Relaxed surfaces of ReAu11Mg6Sn12Sc6 (Pm)

Miller indices refer to the conventional cell with roughly a = 9.2 Å, b = 13.7 Å, c = 6.4 Å, beta = 90.0°. A slab's termination, or an adsorbate's site, needn't be the most stable one. Unless it was free, the lattice is the bulk crystal's, which may come from another functional.

A (100) slab (11 Au, 6 Mg, 1 Re, 6 Sc and 12 Sn atoms), relaxed in RPBE with the first 18 atoms held:
36
Lattice="6.5471 0 0 0 13.9855 0 0 0 22.0517" pbc="T T F"
Sn 4.642 6.993 5.93
Sn 4.924 2.219 6.174
Au 6.364 4.753 6.236
Au 6.364 9.232 6.236
Sn 4.924 11.767 6.174
Re 6.343 0 6.34
Mg 1.469 6.993 6.372
Mg 1.42 2.367 6.494
Mg 1.42 11.619 6.494
Sn 1.607 0 8.404
Sc 4.976 0 8.501
Au 3.275 2.348 8.535
Sc 4.894 4.661 8.542
Au 3.244 6.993 8.544
Sc 4.894 9.325 8.542
Au 3.275 11.637 8.535
Sn 1.616 4.661 8.563
Sn 1.616 9.325 8.563
Sc 1.638 2.318 10.866
Sn 4.932 2.332 10.866
Au 0.02 4.66 10.946
Sc 1.609 6.993 10.888
Sn 4.905 6.993 10.867
Au 0.02 9.326 10.946
Sc 1.638 11.667 10.866
Sn 4.932 11.654 10.866
Au 0.063 0 10.958
Mg 4.582 0 12.883
Mg 4.602 4.67 12.934
Mg 4.602 9.316 12.934
Au 3.051 2.345 13.191
Au 3.045 6.993 13.193
Au 3.051 11.641 13.191
Sn 1.437 0 13.502
Sn 1.383 4.668 13.525
Sn 1.383 9.318 13.525

A (100) slab with H added as an adsorbate (11 Au, 1 H, 6 Mg, 1 Re, 6 Sc and 12 Sn atoms), relaxed in RPBE with the first 18 atoms held:
37
Lattice="6.5471 0 0 0 13.9855 0 0 0 22.0517" pbc="T T F"
Sn 1.427 0 6.088
Sn 1.375 4.667 6.063
Sn 1.375 9.318 6.063
Au 3.057 2.342 6.349
Au 3.057 11.644 6.349
Au 3.049 6.993 6.356
Mg 4.617 0 6.629
Mg 4.623 4.666 6.589
Mg 4.623 9.32 6.589
Au 0.039 0 8.655
Sc 1.661 2.317 8.669
Sn 4.927 2.321 8.68
Au 6.524 4.658 8.655
Sc 1.621 6.993 8.658
Sn 4.899 6.993 8.671
Au 6.524 9.327 8.655
Sc 1.661 11.669 8.669
Sn 4.927 11.665 8.68
Au 3.253 2.333 11.019
Sn 1.613 4.661 10.983
Sc 4.855 4.677 11.01
Au 3.275 6.993 11.049
Sn 1.613 9.324 10.983
Sc 4.855 9.309 11.01
Au 3.253 11.652 11.019
Sn 1.559 0 11.078
Sc 4.984 0 11.053
Mg 1.459 2.301 13.096
Mg 1.424 6.993 13.15
Mg 1.459 11.685 13.096
Re 6.417 0 13.333
Sn 4.967 2.222 13.345
Au 6.365 4.728 13.287
Au 6.365 9.257 13.287
Sn 4.967 11.764 13.345
Sn 4.674 6.993 13.652
H 1.513 0 13.858

A (100) slab with S added as an adsorbate (11 Au, 6 Mg, 1 Re, 1 S, 6 Sc and 12 Sn atoms), relaxed in RPBE with the first 18 atoms held:
37
Lattice="6.5471 0 0 0 13.9855 0 0 0 22.0517" pbc="T T F"
Sn 1.427 0 6.088
Sn 1.375 4.667 6.063
Sn 1.375 9.318 6.063
Au 3.057 2.342 6.349
Au 3.057 11.644 6.349
Au 3.049 6.993 6.356
Mg 4.617 0 6.629
Mg 4.623 4.666 6.589
Mg 4.623 9.32 6.589
Au 0.039 0 8.655
Sc 1.661 2.317 8.669
Sn 4.927 2.321 8.68
Au 6.524 4.658 8.655
Sc 1.621 6.993 8.658
Sn 4.899 6.993 8.671
Au 6.524 9.327 8.655
Sc 1.661 11.669 8.669
Sn 4.927 11.665 8.68
Au 3.276 2.329 11.017
Sn 1.631 4.652 10.985
Sc 4.876 4.688 11.037
Au 3.278 6.993 11.04
Sn 1.631 9.333 10.985
Sc 4.876 9.297 11.038
Au 3.277 11.656 11.016
Sc 4.905 13.984 10.985
Sn 1.565 0 11.068
Sn 5.124 2.149 13.225
Mg 1.644 2.359 13.199
Mg 1.456 6.993 13.154
Mg 1.638 11.627 13.189
Sn 5.126 11.839 13.227
Au 6.416 4.706 13.308
Au 6.415 9.28 13.309
Re 0.111 0.002 13.422
Sn 4.728 6.993 13.615
S 1.742 0.025 14.905

A (100) slab (11 Au, 6 Mg, 1 Re, 6 Sc and 12 Sn atoms), relaxed in RPBE with the first 18 atoms held:
36
Lattice="6.5471 0 0 0 13.9855 0 0 0 22.0517" pbc="T T F"
Sn 1.427 0 6.088
Sn 1.375 4.667 6.063
Sn 1.375 9.318 6.063
Au 3.057 2.342 6.349
Au 3.057 11.644 6.349
Au 3.049 6.993 6.356
Mg 4.617 0 6.629
Mg 4.623 4.666 6.589
Mg 4.623 9.32 6.589
Au 0.039 0 8.655
Sc 1.661 2.317 8.669
Sn 4.927 2.321 8.68
Au 6.524 4.658 8.655
Sc 1.621 6.993 8.658
Sn 4.899 6.993 8.671
Au 6.524 9.327 8.655
Sc 1.661 11.669 8.669
Sn 4.927 11.665 8.68
Au 3.244 2.36 11.019
Sn 1.607 4.688 10.974
Sc 4.865 4.674 11.013
Au 3.288 6.993 11.047
Sn 1.607 9.297 10.974
Sc 4.865 9.312 11.013
Au 3.244 11.626 11.019
Sc 4.972 0 11.099
Sn 1.561 0 11.166
Mg 1.397 2.372 13.054
Mg 1.397 11.614 13.054
Re 6.325 0 13.247
Mg 1.446 6.993 13.164
Au 6.358 4.745 13.306
Au 6.358 9.24 13.306
Sn 4.901 2.223 13.393
Sn 4.901 11.763 13.393
Sn 4.665 6.993 13.655
